Relaxed structures from a DFT study of the gas-phase reaction RuCp2 + C6H5OH → Ru(OC6H5)Cp + CpH; second reactant: a molecular model of a phenolic hydroxyl, surface modeled: an oxidised carbon mask, or a resist

They can include metastable forms and fragments. Learned potentials proposed many of the starting structures.

A free molecule (11 C, 10 H, 1 O and 1 Ru atoms, singlet), relaxed in ωB97X-D3(BJ):
23
pbc="F F F"
Ru 0.524 0.319 -0.935
C -0.043 1.5 -2.601
H 0.373 2.484 -2.819
C -1.209 1.249 -1.815
H -1.834 1.999 -1.334
C -1.361 -0.168 -1.72
H -2.133 -0.691 -1.157
C -0.316 -0.791 -2.499
H -0.169 -1.863 -2.627
C 0.496 0.245 -3.057
H 1.371 0.113 -3.691
O 2.098 -0.61 -0.052
C 1.329 -0.521 1.019
C 0.744 0.752 1.29
H 1.23 1.645 0.861
C -0.25 0.884 2.293
H -0.681 1.869 2.495
C -0.642 -0.215 3.024
H -1.403 -0.121 3.803
C -0.039 -1.477 2.776
H -0.352 -2.341 3.371
C 0.911 -1.645 1.795
H 1.359 -2.618 1.581

The reactants' complex (16 C, 16 H, 1 O and 1 Ru atoms, singlet), relaxed in ωB97X-D3(BJ):
34
pbc="F F F"
Ru -0.167 -0.591 -1.87
C 1.397 -1.915 -2.567
H 1.962 -1.76 -3.485
C 0.171 -2.646 -2.448
H -0.358 -3.144 -3.259
C -0.233 -2.613 -1.075
H -1.118 -3.089 -0.655
C 0.744 -1.864 -0.346
H 0.748 -1.694 0.73
C 1.751 -1.428 -1.269
H 2.636 -0.846 -1.018
C -1.654 0.239 -3.2
H -2.139 -0.324 -3.997
C -0.441 0.991 -3.32
H 0.157 1.1 -4.224
C -0.157 1.578 -2.048
H 0.687 2.224 -1.81
C -1.198 1.192 -1.141
H -1.295 1.514 -0.105
C -2.12 0.361 -1.852
H -3.027 -0.084 -1.445
O 1.384 1.109 0.867
H 0.869 0.61 0.207
C 0.784 1.042 2.09
C 1.409 1.711 3.15
H 2.339 2.25 2.955
C 0.843 1.677 4.422
H 1.339 2.201 5.244
C -0.349 0.982 4.656
H -0.789 0.959 5.656
C -0.967 0.32 3.596
H -1.9 -0.227 3.761
C -0.41 0.344 2.315
H -0.898 -0.179 1.488
